Relaxed surfaces of Li2Sr2Ni15 (R-3m)

Miller indices refer to the conventional cell with roughly a = 8.5 Å, c = 12.0 Å. A slab's termination, or an adsorbate's site, needn't be the most stable one. Unless it was free, the lattice is the bulk crystal's, which may come from another functional.

A (10-11) slab (4 Li, 30 Ni and 4 Sr atoms, net moment 17.4 μB), relaxed in r2SCAN with the first 13 atoms held:
38
Lattice="6.2947 0 0 -0.6225 6.2638 0 0 0 26.9069" pbc="T T F"
Ni 1.032 0.728 11.669
Ni 5.05 5.165 11.669
Ni -0.093 2.89 11.974
Sr 3.075 2.916 11.999
Ni 2.788 6.071 11.974
Ni 5.361 0.846 12.968
Sr 0.73 5.039 13.938
Ni 1.017 1.884 13.963
Ni 3.898 5.065 13.963
Ni 3.395 0.963 14.268
Ni 5.05 2.79 14.268
Ni 2.788 3.176 15.143
Li 5.775 0.471 15.488
Sr 1.367 4.462 7.378
Ni 1.687 1.385 7.857
Ni 4.461 4.448 7.857
Ni 4.083 0.403 8.099
Ni 5.675 2.161 8.099
Ni 3.386 2.634 8.879
Li -0.481 6.136 9.223
Ni 2.529 0.557 9.842
Ni 5.368 3.693 9.842
Ni 1.044 2.439 9.853
Ni 3.348 4.984 9.853
Li 4.962 1.206 10.446
Ni 1.014 4.782 10.768
Ni 1.907 1.132 16.069
Ni 0.472 2.972 16.116
Ni 4.734 4.254 16.069
Ni 2.761 5.501 16.116
Li 4.251 1.85 16.665
Ni 0.445 5.297 17.059
Ni 0.408 1.24 17.861
Ni 4.478 5.735 17.861
Ni 2.783 0.415 18.092
Ni 5.535 3.454 18.092
Sr 2.357 3.566 18.679
Ni 4.684 1.458 18.997

A (10-11) slab (8 Li, 60 Ni and 8 Sr atoms, net moment 34.9 μB), relaxed in r2SCAN:
76
Lattice="6.2947 0 0 1.2451 12.5277 0 0 0 27.8768" pbc="T T F"
Ni 0.883 6.495 7.906
Sr 4.835 4.445 8.243
Sr 5.558 10.667 8.315
Ni 4.595 1.38 8.822
Ni 1.72 4.498 8.805
Ni 5.287 7.548 8.814
Ni 2.48 10.714 8.836
Ni 2.901 6.704 9.044
Ni 1.298 8.475 9.049
Ni 2.209 0.411 9.067
Ni 0.614 2.174 9.062
Ni 2.899 2.652 9.835
Ni 3.571 8.901 9.865
Li 6.741 6.097 10.239
Li 7.392 12.4 10.174
Ni 3.771 0.558 10.806
Ni 5.238 2.456 10.809
Ni 0.928 3.683 10.822
Ni 2.961 4.973 10.795
Ni 4.395 6.821 10.837
Ni 5.879 8.712 10.804
Ni 1.554 9.973 10.826
Ni 3.577 11.25 10.817
Li 1.33 1.208 11.409
Li 1.961 7.469 11.397
Ni 5.272 4.772 11.749
Ni 5.91 11.052 11.732
Ni 5.267 0.741 12.627
Ni 1.256 5.165 12.629
Ni 5.898 7.001 12.636
Ni 1.882 11.443 12.637
Ni 6.38 2.892 12.945
Ni 3.508 6.06 12.941
Ni 7.008 9.162 12.938
Ni 4.14 12.335 12.943
Sr 3.208 2.907 12.98
Sr 3.838 9.172 12.981
Ni 0.93 0.847 13.942
Ni 1.56 7.108 13.935
Ni 5.277 1.896 14.936
Sr 5.577 5.048 14.897
Ni 2.404 5.063 14.932
Ni 5.89 8.148 14.934
Ni 3.022 11.321 14.939
Sr 6.191 11.31 14.895
Ni 2.887 0.954 15.241
Ni 1.235 2.79 15.248
Ni 3.517 7.214 15.249
Ni 1.853 9.04 15.239
Ni 3.513 3.183 16.128
Ni 4.12 9.431 16.145
Li 0.53 0.486 16.48
Li 1.16 6.747 16.468
Ni 4.39 1.134 17.039
Ni 5.824 2.982 17.082
Ni 1.562 4.272 17.055
Ni 3.546 5.499 17.068
Ni 5.014 7.397 17.071
Ni 6.453 9.233 17.06
Ni 2.181 10.51 17.051
Ni 4.151 11.771 17.073
Li 2.044 1.858 17.638
Li 2.638 8.083 17.703
Ni 5.886 5.303 18.042
Ni 6.459 11.582 18.012
Ni 5.884 1.251 18.833
Ni 1.876 5.781 18.815
Ni 6.576 7.544 18.81
Ni 2.437 12.008 18.828
Ni 1.255 9.768 19.041
Ni 3.498 0.407 19.063
Ni 0.771 3.457 19.072
Ni 4.19 6.575 19.054
Sr 3.95 3.51 19.634
Sr 4.471 9.816 19.562
Ni 1.607 1.46 19.971

A (11-23) slab (8 Li, 60 Ni and 8 Sr atoms, net moment 35.7 μB), relaxed in r2SCAN with the first 27 atoms held:
76
Lattice="6.2947 0 0 -0.6225 13.4927 0 0 0 27.4674" pbc="T T F"
Ni 1.64 3.301 12.176
Sr 1.353 10.016 12.188
Ni 4.52 10.028 12.222
Ni 0.529 1.08 12.349
Ni 2.525 5.554 12.286
Ni 5.361 12.3 12.286
Sr 3.697 1.092 12.383
Ni 3.41 7.807 12.395
Ni 5.672 3.239 13.13
Li 4.947 5.859 13.121
Ni 1.032 7.174 13.13
Ni 3.395 11.804 13.492
Ni 1.017 12.762 13.647
Ni 5.361 8.331 13.734
Ni 3.41 3.901 13.82
Ni 1.032 4.859 13.975
Ni 3.395 9.488 14.337
Li 5.775 10.803 14.346
Ni 5.05 13.424 14.337
Sr 1.353 2.078 15.085
Ni 4.52 2.09 15.118
Ni 1.017 8.855 15.073
Ni 5.361 4.362 15.182
Ni -0.093 6.634 15.245
Ni 1.902 11.108 15.182
Sr 3.075 6.646 15.279
Ni 2.788 13.361 15.291
Ni 4.619 0.774 7.924
Ni 2.252 1.687 8.063
Li 0.261 12.932 8.103
Ni -0.006 2.237 8.606
Ni 4.021 12.016 8.73
Sr 2.058 4.671 8.933
Sr 3.664 8.897 9.137
Ni 3.073 0.012 9.447
Ni 5.187 4.471 9.42
Ni -0.253 6.725 9.47
Ni 1.65 11.218 9.471
Ni 3.999 2.353 9.552
Ni 0.474 9.067 9.632
Li 5.726 0.288 10.147
Ni 5.652 11.154 10.135
Ni 1.657 1.721 10.283
Ni 4.052 6.251 10.639
Ni 1.647 7.239 10.788
Ni 5.967 2.796 10.856
Ni 3.423 11.815 10.968
Ni 1.009 12.82 11.126
Ni 3.96 3.941 11.415
Li 0.177 5.225 11.423
Ni 5.633 7.897 11.421
Ni 5.093 8.772 16.046
Li 4.253 11.442 16.042
Ni 0.459 12.724 16.049
Ni 3.397 3.841 16.332
Ni 1.026 4.843 16.53
Ni 5.363 0.383 16.611
Ni 2.788 9.435 16.676
Ni 0.379 10.413 16.825
Ni 3.378 1.468 17.192
Ni 5.108 5.553 17.22
Li 5.607 2.912 17.331
Ni 1.032 0.83 17.908
Ni 4.001 7.651 17.897
Ni 1.943 3.185 18.048
Ni 4.69 9.957 17.998
Ni 5.528 12.204 18.045
Ni 2.842 5.393 18.091
Sr 0.844 7.767 18.36
Sr 2.361 11.99 18.533
Ni 0.318 4.687 18.819
Ni 5.029 0.929 18.86
Ni 2.748 1.449 19.405
Ni 4.707 6.012 19.393
Li 4.13 3.55 19.465
Ni 0.404 2.395 19.55

A (01-12) slab (6 Li, 45 Ni and 6 Sr atoms, net moment 26.3 μB), relaxed in r2SCAN:
57
Lattice="6.2947 0 0 0 8.4504 0 0 0 29.2727" pbc="T T F"
Ni 6 1.987 7.82
Sr 3.587 0.006 8.186
Li 0.309 4.42 8.464
Ni 4.052 3.012 8.767
Ni 3.983 5.417 8.846
Ni 0.437 8.421 8.774
Ni 1.583 2.139 9.243
Ni 1.651 6.399 9.326
Ni 5.636 6.648 9.91
Ni 5.609 1.717 10.014
Ni 2.439 4.212 9.999
Li 5.13 4.198 10.743
Ni 3.389 2.126 10.885
Ni 3.411 6.337 10.913
Ni 4.505 0.001 11.422
Ni 1.029 2.988 11.433
Ni 1.021 5.438 11.417
Sr 1.354 0.004 11.5
Ni 5.351 2.113 12.329
Ni 5.363 6.345 12.295
Sr 3.117 4.228 13.169
Ni 6.195 4.226 13.178
Ni 3.399 1.222 13.278
Ni 3.409 7.229 13.288
Li 5.758 0 13.731
Ni 1.015 2.09 13.784
Ni 1.018 6.361 13.772
Ni 1.902 0.001 14.636
Ni 5.05 2.448 14.636
Ni 5.05 6.012 14.636
Li 4.341 0 15.541
Ni 2.79 2.09 15.488
Ni 2.787 6.361 15.5
Ni 0.406 1.222 15.995
Ni 0.395 7.229 15.984
Sr 0.688 4.228 16.104
Ni 3.905 4.226 16.095
Ni 4.748 2.113 16.944
Ni 4.736 6.345 16.977
Sr 2.451 0.004 17.773
Ni 2.775 2.988 17.839
Ni 5.595 0.001 17.851
Ni 2.784 5.438 17.856
Ni 0.415 2.126 18.388
Ni 0.394 6.337 18.36
Li 4.969 4.198 18.53
Ni 4.491 1.717 19.258
Ni 1.365 4.212 19.274
Ni 4.464 6.648 19.363
Ni 2.153 6.399 19.947
Ni 2.221 2.139 20.03
Ni 6.117 5.417 20.427
Ni 6.047 3.012 20.505
Ni 3.368 8.421 20.499
Li 3.496 4.42 20.809
Sr 0.218 0.006 21.086
Ni 4.099 1.987 21.453

A (11-20) slab (6 Li, 45 Ni and 6 Sr atoms, net moment 26.6 μB), relaxed in r2SCAN with the first 19 atoms held:
57
Lattice="6.2947 0 0 1.2451 9.2484 0 0 0 26.8432" pbc="T T F"
Ni 3.147 0 11.925
Li 0.725 0.889 11.925
Sr 2.598 3.186 11.925
Ni 5.765 3.151 11.925
Ni 1.774 6.098 11.925
Sr 4.942 6.062 11.925
Li 6.815 8.359 11.925
Ni 4.64 1.349 13.158
Ni 2.9 7.9 13.158
Ni 0.623 4.624 13.686
Ni 2.262 0.875 14.005
Ni 0.311 2.312 14.038
Ni 0.934 6.936 14.038
Ni 5.278 8.374 14.005
Ni 4.655 3.749 14.071
Ni 2.885 5.499 14.071
Ni 0 0 14.39
Ni 2.277 3.275 14.918
Ni 5.263 5.973 14.918
Sr 4.294 1.468 7.505
Sr 3.246 7.78 7.505
Li 6.23 3.712 7.836
Ni 3.77 4.624 7.762
Li 1.309 5.537 7.836
Ni 1.148 1.435 7.874
Ni 6.392 7.813 7.874
Ni 2.313 3.266 8.935
Ni 5.227 5.983 8.935
Ni 0 0 9.417
Ni 2.288 0.854 9.834
Ni 0.318 2.313 9.85
Ni 4.667 3.735 9.776
Ni 2.873 5.513 9.776
Ni 7.221 6.936 9.85
Ni 5.252 8.395 9.834
Ni 0.623 4.624 10.19
Ni 4.615 1.359 10.637
Ni 2.925 7.89 10.637
Sr 4.33 1.428 16.084
Li 6.178 3.738 16.136
Li 1.362 5.511 16.136
Sr 3.21 7.82 16.084
Ni 1.151 1.484 16.169
Ni 3.77 4.624 16.177
Ni 6.388 7.765 16.169
Ni 2.346 3.207 17.561
Ni 5.194 6.042 17.561
Ni 0 0 18.037
Ni 6.553 2.31 18.228
Ni 4.634 3.769 18.224
Ni 2.906 5.48 18.224
Ni 0.987 6.939 18.228
Ni 2.232 0.853 18.252
Ni 0.623 4.624 18.331
Ni 5.307 8.396 18.252
Ni 4.449 1.442 18.86
Ni 3.09 7.806 18.86

A (21-31) slab (8 Li, 60 Ni and 8 Sr atoms, net moment 35.7 μB), relaxed in r2SCAN with the first 31 atoms held:
76
Lattice="6.2947 0 0 1.8676 14.5018 0 0 0 26.4375" pbc="T T F"
Ni 5.9 11.809 11.104
Ni 2.277 1.543 11.44
Sr 3.22 6.241 11.582
Ni 6.388 6.206 11.572
Ni 4.13 13.482 11.614
Ni 3.522 11.109 11.776
Ni 0.311 0.365 12.001
Ni 5.263 4.124 12.226
Ni 4.655 1.75 12.388
Ni 2.397 9.026 12.43
Sr 5.565 8.992 12.42
Ni 6.508 13.689 12.562
Ni 2.885 3.424 12.898
Ni 0.623 2.474 13.012
Li 7.437 11.189 13.089
Ni 0.934 4.789 13.348
Ni 5.015 12.04 13.348
Li 2.593 12.891 13.607
Ni 1.245 7.103 13.685
Ni 5.278 6.154 13.799
Ni 3.522 10.39 14.134
Sr 2.598 0.586 14.277
Ni 5.765 0.552 14.266
Ni 3.507 7.828 14.309
Ni 2.9 5.454 14.471
Ni 1.556 9.212 14.696
Ni 6.508 12.971 14.92
Sr 4.942 3.337 15.115
Ni 1.774 3.371 15.125
Ni 5.9 10.597 15.083
Ni 5.885 8.035 15.257
Li 4.996 5.853 7.573
Ni 4.402 8.735 8.048
Li 1.213 8.776 8.103
Ni 4.558 3.16 8.474
Ni 0.567 3.825 8.565
Sr 3.688 11.793 8.694
Ni 2.877 4.677 8.931
Ni 3.062 7.084 8.898
Ni 6.913 11.735 9.032
Ni 2.188 2.303 9.15
Ni 0.983 6.036 9.274
Sr 4.391 0.153 9.494
Ni 5.753 9.796 9.629
Ni 5.362 7.407 9.66
Ni 1.249 0.193 9.852
Ni 5.257 4.91 9.861
Ni 3.456 9.069 10.187
Li 6.158 2.349 10.441
Ni 1.26 8.07 10.427
Ni 3.752 3.2 10.646
Ni 1.537 10.393 10.64
Li 1.341 4.057 10.945
Ni 1.877 12.757 10.942
Ni 4.204 12.256 15.602
Li 6.82 5.531 15.759
Ni 1.868 11.309 15.751
Ni 4.386 6.368 16.031
Ni 2.189 13.654 16.017
Li 2.03 7.248 16.259
Ni 4.622 0.504 16.447
Ni 0.56 1.415 16.491
Ni 2.936 4.623 16.942
Ni 7.038 9.373 16.891
Ni 2.826 2.154 16.98
Ni 4.233 14.327 17.016
Sr 3.898 9.487 17.2
Ni 0.872 3.548 17.358
Ni 5.92 7.238 17.574
Ni 3.17 12.356 17.635
Ni 5.063 2.495 17.742
Ni 5.235 4.915 17.752
Sr 6.422 12.415 18.023
Ni 1.256 5.725 18.142
Ni 3.548 6.57 18.187
Ni 1.599 8.001 18.56
